Relaxed surfaces of ScSi (Cmcm)

Miller indices refer to the conventional cell with roughly a = 4.0 Å, b = 12.2 Å, c = 6.0 Å. A slab's termination, or an adsorbate's site, needn't be the most stable one. Unless it was free, the lattice is the bulk crystal's, which may come from another functional.

A (021) slab (8 Sc and 8 Si atoms), relaxed in RPBE:
16
Lattice="4.0807 0 0 -2.0404 8.5485 0 0 0 22.1325" pbc="T T F"
Sc 2.04 7.813 7.503
Si 0 5.906 7.74
Si 2.04 1.092 8.22
Sc 0 3.113 8.242
Si 0 7.486 9.551
Sc 2.04 5.567 9.751
Si 2.04 2.782 9.983
Sc 0 0.665 10.399
Sc 0 3.606 11.734
Si 2.04 1.489 12.15
Sc 0 7.253 12.382
Si 2.04 5.334 12.582
Sc 0 1.158 13.891
Si 2.04 3.179 13.912
Si 2.04 6.913 14.392
Sc 0 5.007 14.629

A (021) slab with H added as an adsorbate (1 H, 16 Sc and 16 Si atoms), relaxed in RPBE with the first 16 atoms held:
33
Lattice="8.1614 0 0 -2.0404 8.5485 0 0 0 22.1325" pbc="T T F"
Sc 2.04 7.813 6.253
Sc 6.121 7.813 6.253
Si 0 5.906 6.49
Si 4.081 5.906 6.49
Si 2.04 1.092 6.97
Si 6.121 1.092 6.97
Sc 0 3.113 6.992
Sc 4.081 3.113 6.992
Si 0 7.486 8.301
Si 4.081 7.486 8.301
Sc 2.04 5.567 8.501
Sc 6.121 5.567 8.501
Si 2.04 2.782 8.733
Si 6.121 2.782 8.733
Sc 0 0.665 9.149
Sc 4.081 0.665 9.149
Sc -0.008 3.606 10.479
Sc 4.089 3.606 10.478
Si 2.037 1.483 10.893
Si 6.124 1.485 10.898
Sc -0.039 7.245 11.129
Sc 4.121 7.244 11.129
Si 2.04 5.339 11.291
Si 6.124 5.328 11.335
Sc 0 1.153 12.644
Sc 4.081 1.226 12.64
Si 2.028 3.166 12.656
Si 6.133 3.179 12.671
Si 2.041 7.043 12.998
Si 6.118 6.893 13.171
Sc 0.01 5.005 13.357
Sc 4.072 4.995 13.351
H 2.036 5.862 14.165

A (021) slab with H added as an adsorbate (1 H, 16 Sc and 16 Si atoms), relaxed in RPBE with the first 16 atoms held:
33
Lattice="8.1614 0 0 -2.0404 8.5485 0 0 0 22.1325" pbc="T T F"
Sc 2.04 7.813 6.253
Sc 6.121 7.813 6.253
Si 0 5.906 6.49
Si 4.081 5.906 6.49
Si 2.04 1.092 6.97
Si 6.121 1.092 6.97
Sc 0 3.113 6.992
Sc 4.081 3.113 6.992
Si 0 7.486 8.301
Si 4.081 7.486 8.301
Sc 2.04 5.567 8.501
Sc 6.121 5.567 8.501
Si 2.04 2.782 8.733
Si 6.121 2.782 8.733
Sc 0 0.665 9.149
Sc 4.081 0.665 9.149
Sc 0.013 3.607 10.472
Sc 4.068 3.599 10.481
Si 6.121 1.555 10.792
Si 2.042 1.463 10.932
Sc 0.003 7.239 11.165
Si 6.113 5.322 11.336
Sc 4.082 7.309 11.263
Si 2.052 5.316 11.352
Sc -0.093 1.102 12.627
Sc 4.175 1.1 12.628
Si 6.123 3.195 12.64
H 6.121 0.271 12.742
Si 2.037 3.146 12.672
Si 2.026 6.847 13.195
Si 6.137 6.85 13.186
Sc 0.006 4.96 13.399
Sc 4.075 4.952 13.399

A (021) slab with H added as an adsorbate (1 H, 16 Sc and 16 Si atoms), relaxed in RPBE with the first 16 atoms held:
33
Lattice="8.1614 0 0 -2.0404 8.5485 0 0 0 22.1325" pbc="T T F"
Sc 2.04 7.813 6.253
Sc 6.121 7.813 6.253
Si 0 5.906 6.49
Si 4.081 5.906 6.49
Si 2.04 1.092 6.97
Si 6.121 1.092 6.97
Sc 0 3.113 6.992
Sc 4.081 3.113 6.992
Si 0 7.486 8.301
Si 4.081 7.486 8.301
Sc 2.04 5.567 8.501
Sc 6.121 5.567 8.501
Si 2.04 2.782 8.733
Si 6.121 2.782 8.733
Sc 0 0.665 9.149
Sc 4.081 0.665 9.149
Sc 4.081 3.622 10.446
Sc 0.001 3.605 10.494
Si 2.031 1.483 10.906
Si 6.131 1.492 10.909
Sc 0.007 7.238 11.174
Sc 4.072 7.261 11.151
Si 2.051 5.344 11.321
Si 6.115 5.364 11.323
Sc 4.077 1.148 12.641
Si 2.127 3.207 12.572
Si 6.031 3.214 12.576
Sc 0.004 1.396 12.876
Si 2.01 6.872 13.171
Si 6.136 6.92 13.16
Sc 4.083 5.023 13.397
Sc -0.002 4.75 13.47
H -0.001 2.862 14.334
